Relaxed structures: Fm-3m Pt(111) on C2/c LiTa3O8(110)

11 cells of Pt(111) on 2 of LiTa3O8(110), with [2-31] along [1-10]; the film is strained by +2.8% and −1.6% in the plane and −0.6% along its normal. The learned potential PET-MAD placed the film on the substrate, for up to three pairs of terminations. DFT then relaxed up to 6 Å on each side of the interface, with the rest of the substrate held and the rest of the film rigid, and the same atoms of each slab alone.

The interface (Li12O96Pt66Ta36), relaxed in r2SCAN+rVV10:
210
Lattice="-0.0631 7.4212 0 -10.0539 0 0 0 0 50.4" pbc="T T F"
O -8.363 0.329 6.975
O -3.336 0.329 6.975
Li -7.024 1.61 7.07
Li -1.997 1.61 7.07
O -5.622 1.613 8.263
O -0.595 1.613 8.263
Ta -9.055 0.579 8.586
Ta -4.028 0.579 8.586
O -8.077 2.326 8.821
O -3.05 2.326 8.821
O -5.126 6.402 8.994
O -0.1 6.402 8.994
O -7.442 0.042 9.757
O -2.415 0.042 9.757
O -6.084 4.04 9.766
O -1.057 4.04 9.766
Ta -6.554 2.246 9.915
Ta -1.527 2.246 9.915
Ta -6.498 5.883 10.2
Ta -1.471 5.883 10.2
O -9.946 1.31 10.771
O -4.919 1.31 10.771
O -8.212 5.128 10.861
O -3.185 5.128 10.861
O -7.435 2.244 11.636
O -2.408 2.244 11.636
O -5.657 6.093 11.849
O -0.63 6.093 11.849
Ta -9.02 1.482 12.468
Ta -3.993 1.482 12.468
O -9.771 3.367 12.64
O -4.745 3.367 12.64
Ta -9.005 5.064 12.575
Ta -3.978 5.064 12.575
O -8.18 7.171 12.706
O -3.153 7.171 12.706
O -5.583 0.894 13.456
O -0.556 0.894 13.456
O -7.412 4.855 13.527
O -2.385 4.855 13.527
Li -6.473 3.031 13.786
Li -1.446 3.031 13.786
Ta -6.518 6.64 13.821
Ta -1.492 6.64 13.821
O -9.926 5.745 14.254
O -4.899 5.745 14.254
O -8.223 1.994 14.35
O -3.196 1.994 14.35
O -7.236 6.895 15.528
O -2.209 6.895 15.528
O -5.534 3.144 15.624
O -0.507 3.144 15.624
Ta -8.941 2.248 16.056
Ta -3.914 2.248 16.056
Li -8.986 5.857 16.092
Li -3.96 5.857 16.092
O -9.813 0.573 16.422
O -4.786 0.573 16.422
O -8.047 4.034 16.35
O -3.02 4.034 16.35
O -7.272 1.715 17.156
O -2.245 1.715 17.156
O -5.71 5.513 17.222
O -0.683 5.513 17.222
Ta -6.428 3.79 17.314
Ta -1.401 3.79 17.314
Ta -6.473 7.387 17.34
Ta -1.446 7.387 17.34
O -9.786 2.819 18.058
O -4.759 2.819 18.058
O -8.096 6.609 18.119
O -3.069 6.609 18.119
O -7.3 3.768 19.029
O -2.273 3.768 19.029
O -5.548 0.136 19.09
O -0.521 0.136 19.09
Ta -8.923 2.99 19.808
Ta -3.896 2.99 19.808
Ta -8.969 6.587 19.834
Ta -3.942 6.587 19.834
O -9.686 4.864 19.926
O -4.66 4.864 19.926
O -8.061 1.241 19.992
O -3.034 1.241 19.992
O -5.52 2.383 20.727
O -0.493 2.383 20.727
O -7.349 6.343 20.798
O -2.322 6.343 20.798
Ta -6.392 0.707 21.092
Ta -1.365 0.707 21.092
Li -6.41 4.519 21.056
Li -1.383 4.519 21.056
O -9.863 7.233 21.524
O -4.836 7.233 21.524
O -8.16 3.482 21.62
O -3.133 3.482 21.62
O -7.11 0.962 22.798
O -2.083 0.962 22.798
O -5.471 4.632 22.894
O -0.444 4.632 22.894
Ta -8.878 3.737 23.327
Ta -3.851 3.737 23.327
Li -8.923 7.346 23.362
Li -3.896 7.346 23.362
O -7.984 5.522 23.621
O -2.957 5.522 23.621
O -9.75 2.061 23.692
O -4.723 2.061 23.692
O -7.207 3.207 24.438
O -2.185 3.203 24.429
O -5.626 7.003 24.515
O -0.611 7.001 24.528
Ta -6.39 5.298 24.573
Ta -1.375 5.291 24.59
Ta -6.317 1.46 24.665
Ta -1.297 1.458 24.654
O -9.725 4.281 25.304
O -4.705 4.285 25.319
O -7.934 0.722 25.453
O -2.891 0.724 25.502
O -2.186 5.227 26.286
O -7.174 5.252 26.295
O -5.422 1.636 26.391
O -0.405 1.676 26.377
Ta -8.879 4.505 26.943
Ta -3.905 4.491 26.991
Ta -8.812 0.706 27.173
Ta -3.744 0.704 27.233
O -9.374 6.342 27.308
O -7.91 2.878 27.366
O -2.883 2.905 27.403
O -4.302 6.335 27.393
O -5.31 3.921 28.143
O -0.213 3.974 28.122
O -7.259 0.542 28.213
O -2.229 0.639 28.33
Ta -6.302 2.284 28.508
Ta -1.216 2.379 28.516
O -9.703 1.333 28.843
O -4.698 1.321 28.858
Li -8.289 0.81 30.036
Li -3.305 1.211 30.103
O -1.857 2.78 30.149
O -7 2.397 30.166
Pt -7.05 1.934 32.218
Pt -1.573 3.251 32.188
Pt -8.024 6.611 32.24
Pt -9.814 1.185 32.326
Pt -4.33 2.57 32.336
Pt -8.894 3.983 32.291
Pt -6.147 4.669 32.309
Pt -3.451 5.264 32.294
Pt -0.694 5.961 32.254
Pt -5.265 7.288 32.255
Pt -2.492 0.482 32.367
Pt -6.795 0.338 34.468
Pt -8.625 2.342 34.509
Pt -5.91 3.024 34.548
Pt -3.167 3.663 34.542
Pt -0.465 4.292 34.473
Pt -9.597 7.022 34.545
Pt -4.062 0.973 34.558
Pt -1.318 1.636 34.551
Pt -7.747 5.041 34.553
Pt -4.998 5.717 34.572
Pt -2.259 6.337 34.573
Pt -8.346 0.732 36.727
Pt -5.624 1.409 36.748
Pt -1.974 4.763 36.749
Pt -9.319 5.436 36.736
Pt -6.578 6.15 36.742
Pt -1.026 0.057 36.773
Pt -2.874 2.084 36.757
Pt -0.127 2.746 36.751
Pt -7.461 3.433 36.756
Pt -4.723 4.112 36.774
Pt -3.823 6.81 36.764
Pt -2.574 0.493 38.968
Pt -9.892 1.168 38.968
Pt -7.156 1.842 38.968
Pt -4.42 2.517 38.968
Pt -1.683 3.192 38.968
Pt -9.001 3.866 38.968
Pt -6.265 4.541 38.968
Pt -3.528 5.216 38.968
Pt -0.792 5.89 38.968
Pt -8.11 6.565 38.968
Pt -5.374 7.24 38.968
Pt -6.852 0.262 41.2
Pt -4.116 0.937 41.2
Pt -1.38 1.611 41.2
Pt -8.698 2.286 41.2
Pt -5.961 2.961 41.2
Pt -3.225 3.635 41.2
Pt -0.489 4.31 41.2
Pt -7.807 4.984 41.2
Pt -5.07 5.659 41.2
Pt -2.334 6.334 41.2
Pt -9.652 7.008 41.2
Pt -1.073 0.031 43.471
Pt -8.39 0.706 43.471
Pt -5.654 1.381 43.471
Pt -2.918 2.055 43.471
Pt -0.181 2.73 43.471
Pt -7.499 3.404 43.471
Pt -4.763 4.079 43.471
Pt -2.027 4.754 43.471
Pt -9.344 5.428 43.471
Pt -6.608 6.103 43.471
Pt -3.872 6.778 43.471

The strained slab of Fm-3m Pt(111) alone (Pt66), relaxed in r2SCAN+rVV10:
66
Lattice="-0.0631 7.4212 0 -10.0539 0 0 0 0 25.6" pbc="T T F"
Pt -2.489 0.532 7.235
Pt -9.805 1.209 7.236
Pt -7.069 1.883 7.235
Pt -4.334 2.557 7.235
Pt -1.598 3.231 7.236
Pt -8.915 3.907 7.235
Pt -6.178 4.581 7.235
Pt -3.442 5.255 7.235
Pt -0.706 5.93 7.236
Pt -8.024 6.605 7.235
Pt -5.288 7.279 7.235
Pt -6.776 0.293 9.489
Pt -4.039 0.968 9.49
Pt -1.303 1.642 9.489
Pt -8.62 2.317 9.49
Pt -5.884 2.992 9.49
Pt -3.148 3.666 9.489
Pt -0.412 4.34 9.489
Pt -7.729 5.016 9.489
Pt -4.993 5.69 9.49
Pt -2.257 6.365 9.49
Pt -9.575 7.039 9.489
Pt -1.008 0.055 11.701
Pt -8.326 0.73 11.701
Pt -5.59 1.404 11.701
Pt -2.853 2.079 11.701
Pt -0.117 2.754 11.701
Pt -7.435 3.428 11.701
Pt -4.699 4.103 11.701
Pt -1.962 4.778 11.701
Pt -9.28 5.452 11.701
Pt -6.544 6.127 11.701
Pt -3.808 6.802 11.701
Pt -2.561 0.489 13.915
Pt -9.879 1.164 13.915
Pt -7.143 1.839 13.915
Pt -4.407 2.513 13.915
Pt -1.67 3.188 13.915
Pt -8.988 3.863 13.915
Pt -6.252 4.537 13.915
Pt -3.515 5.212 13.915
Pt -0.779 5.887 13.915
Pt -8.097 6.561 13.915
Pt -5.361 7.236 13.915
Pt -6.839 0.258 16.146
Pt -4.103 0.933 16.146
Pt -1.367 1.608 16.146
Pt -8.685 2.282 16.146
Pt -5.948 2.957 16.146
Pt -3.212 3.631 16.146
Pt -0.476 4.306 16.146
Pt -7.794 4.981 16.146
Pt -5.057 5.655 16.146
Pt -2.321 6.33 16.146
Pt -9.639 7.005 16.146
Pt -1.059 0.028 18.417
Pt -8.377 0.702 18.417
Pt -5.641 1.377 18.417
Pt -2.905 2.051 18.417
Pt -0.169 2.726 18.417
Pt -7.486 3.401 18.417
Pt -4.75 4.075 18.417
Pt -2.014 4.75 18.417
Pt -9.331 5.425 18.417
Pt -6.595 6.099 18.417
Pt -3.859 6.774 18.417

The interface (Li12O96Pt66Ta36), relaxed in r2SCAN+rVV10:
210
Lattice="-0.0631 7.4212 0 -10.0539 0 0 0 0 50.4" pbc="T T F"
O -8.501 0.21 7.147
O -3.474 0.21 7.147
O -5.669 1.633 8.491
O -0.642 1.633 8.491
Ta -9.067 0.637 8.712
Ta -4.04 0.637 8.712
O -8.232 2.465 9.137
O -3.205 2.465 9.137
O -10.102 6.377 9.234
O -5.076 6.377 9.234
Li -9.19 4.193 9.395
Li -4.163 4.193 9.395
O -7.433 0.104 9.922
O -2.407 0.104 9.922
O -6.043 4.068 9.931
O -1.016 4.068 9.931
Ta -6.592 2.24 10.035
Ta -1.565 2.24 10.035
Ta -6.508 5.955 10.383
Ta -1.481 5.955 10.383
O -9.996 1.329 11.005
O -4.969 1.329 11.005
O -8.241 5.09 10.951
O -3.214 5.09 10.951
O -7.434 2.249 11.83
O -2.407 2.249 11.83
O -5.665 6.093 12.029
O -0.639 6.093 12.029
Ta -9.009 1.495 12.626
Ta -3.982 1.495 12.626
O -9.764 3.396 12.816
O -4.737 3.396 12.816
Ta -8.998 5.082 12.755
Ta -3.971 5.082 12.755
O -8.175 7.146 12.85
O -3.149 7.146 12.85
O -5.583 0.894 13.629
O -0.556 0.894 13.629
O -7.412 4.855 13.701
O -2.385 4.855 13.701
Li -6.473 3.031 13.959
Li -1.446 3.031 13.959
Ta -6.518 6.64 13.994
Ta -1.492 6.64 13.994
O -9.926 5.745 14.427
O -4.899 5.745 14.427
O -8.223 1.994 14.523
O -3.196 1.994 14.523
O -7.236 6.895 15.701
O -2.209 6.895 15.701
O -5.534 3.144 15.797
O -0.507 3.144 15.797
Ta -8.941 2.248 16.23
Ta -3.914 2.248 16.23
Li -8.986 5.857 16.265
Li -3.96 5.857 16.265
O -8.047 4.034 16.523
O -3.02 4.034 16.523
O -9.813 0.573 16.595
O -4.786 0.573 16.595
O -7.272 1.715 17.329
O -2.245 1.715 17.329
O -5.71 5.513 17.395
O -0.683 5.513 17.395
Ta -6.428 3.79 17.487
Ta -1.401 3.79 17.487
Ta -6.473 7.387 17.513
Ta -1.446 7.387 17.513
O -9.786 2.819 18.231
O -4.759 2.819 18.231
O -8.096 6.609 18.292
O -3.069 6.609 18.292
O -7.3 3.768 19.202
O -2.273 3.768 19.202
O -5.548 0.136 19.263
O -0.521 0.136 19.263
Ta -8.923 2.99 19.981
Ta -3.896 2.99 19.981
Ta -8.969 6.587 20.007
Ta -3.942 6.587 20.007
O -9.686 4.864 20.1
O -4.66 4.864 20.1
O -8.061 1.241 20.165
O -3.034 1.241 20.165
O -5.52 2.383 20.9
O -0.493 2.383 20.9
O -7.349 6.343 20.971
O -2.322 6.343 20.971
Li -6.41 4.519 21.229
Li -1.383 4.519 21.229
Ta -6.392 0.707 21.265
Ta -1.365 0.707 21.265
O -9.863 7.233 21.697
O -4.836 7.233 21.697
O -8.16 3.482 21.794
O -3.133 3.482 21.794
O -7.11 0.962 22.971
O -2.083 0.962 22.971
O -5.471 4.632 23.068
O -0.444 4.632 23.068
Ta -8.878 3.737 23.5
Ta -3.851 3.737 23.5
Li -8.923 7.346 23.536
Li -3.896 7.346 23.536
O -7.984 5.522 23.794
O -2.957 5.522 23.794
O -9.75 2.061 23.865
O -4.723 2.061 23.865
O -7.213 3.206 24.61
O -2.183 3.212 24.614
Ta -6.397 5.292 24.747
Ta -1.361 5.301 24.734
O -5.633 6.992 24.691
O -0.597 6.998 24.681
Ta -6.329 1.453 24.84
Ta -1.303 1.455 24.845
O -9.722 4.308 25.491
O -4.688 4.307 25.475
O -2.903 0.701 25.639
O -7.917 0.687 25.665
O -0.367 1.649 26.529
O -5.408 1.672 26.523
O -7.193 5.228 26.48
O -2.121 5.252 26.484
Ta -8.898 4.495 27.143
Ta -3.825 4.505 27.103
Ta -8.732 0.706 27.435
Ta -3.735 0.711 27.41
O -7.938 2.833 27.507
O -2.893 2.829 27.488
O -9.347 6.325 27.634
O -4.334 6.333 27.564
O -2.136 0.485 28.346
O -0.237 3.941 28.313
O -5.214 3.962 28.257
O -7.166 0.557 28.44
Ta -1.257 2.315 28.613
Ta -6.275 2.401 28.621
O -9.771 1.231 29.004
O -4.743 1.277 28.999
Li -0.791 6.874 29.456
Li -5.824 7.033 29.577
O -2.013 2.584 30.188
O -6.929 2.993 30.156
Pt -0.376 0.048 32.11
Pt -2.24 2.075 32.136
Pt -6.781 3.466 32.12
Pt -1.31 4.862 32.149
Pt -8.679 5.462 32.102
Pt -5.915 6.149 32.066
Pt -3.193 6.788 32.069
Pt -7.742 0.657 32.152
Pt -4.979 1.349 32.175
Pt -9.532 2.761 32.205
Pt -4.058 4.173 32.163
Pt -1.957 0.522 34.338
Pt -9.27 1.172 34.407
Pt -6.537 1.824 34.392
Pt -3.796 2.532 34.372
Pt -1.058 3.225 34.403
Pt -8.373 3.875 34.394
Pt -5.666 4.507 34.354
Pt -2.893 5.237 34.406
Pt -0.149 5.91 34.422
Pt -7.471 6.553 34.393
Pt -4.751 7.213 34.398
Pt -6.232 0.262 36.622
Pt -3.494 0.938 36.591
Pt -0.769 1.614 36.605
Pt -8.071 2.292 36.61
Pt -5.335 2.947 36.614
Pt -2.609 3.637 36.604
Pt -9.922 4.316 36.629
Pt -7.182 4.979 36.589
Pt -4.464 5.646 36.595
Pt -1.725 6.353 36.602
Pt -9.026 7.019 36.614
Pt -0.457 0.027 38.823
Pt -7.775 0.702 38.823
Pt -5.038 1.376 38.823
Pt -2.302 2.051 38.823
Pt -9.62 2.726 38.823
Pt -6.884 3.4 38.823
Pt -4.147 4.075 38.823
Pt -1.411 4.75 38.823
Pt -8.729 5.424 38.823
Pt -5.993 6.099 38.823
Pt -3.256 6.774 38.823
Pt -1.999 0.47 41.054
Pt -9.317 1.145 41.054
Pt -6.58 1.82 41.054
Pt -3.844 2.494 41.054
Pt -1.108 3.169 41.054
Pt -8.426 3.844 41.054
Pt -5.689 4.518 41.054
Pt -2.953 5.193 41.054
Pt -0.217 5.868 41.054
Pt -7.535 6.542 41.054
Pt -4.798 7.217 41.054
Pt -6.273 0.24 43.325
Pt -3.537 0.914 43.325
Pt -0.8 1.589 43.325
Pt -8.118 2.264 43.325
Pt -5.382 2.938 43.325
Pt -2.646 3.613 43.325
Pt -9.963 4.288 43.325
Pt -7.227 4.962 43.325
Pt -4.491 5.637 43.325
Pt -1.755 6.311 43.325
Pt -9.072 6.986 43.325
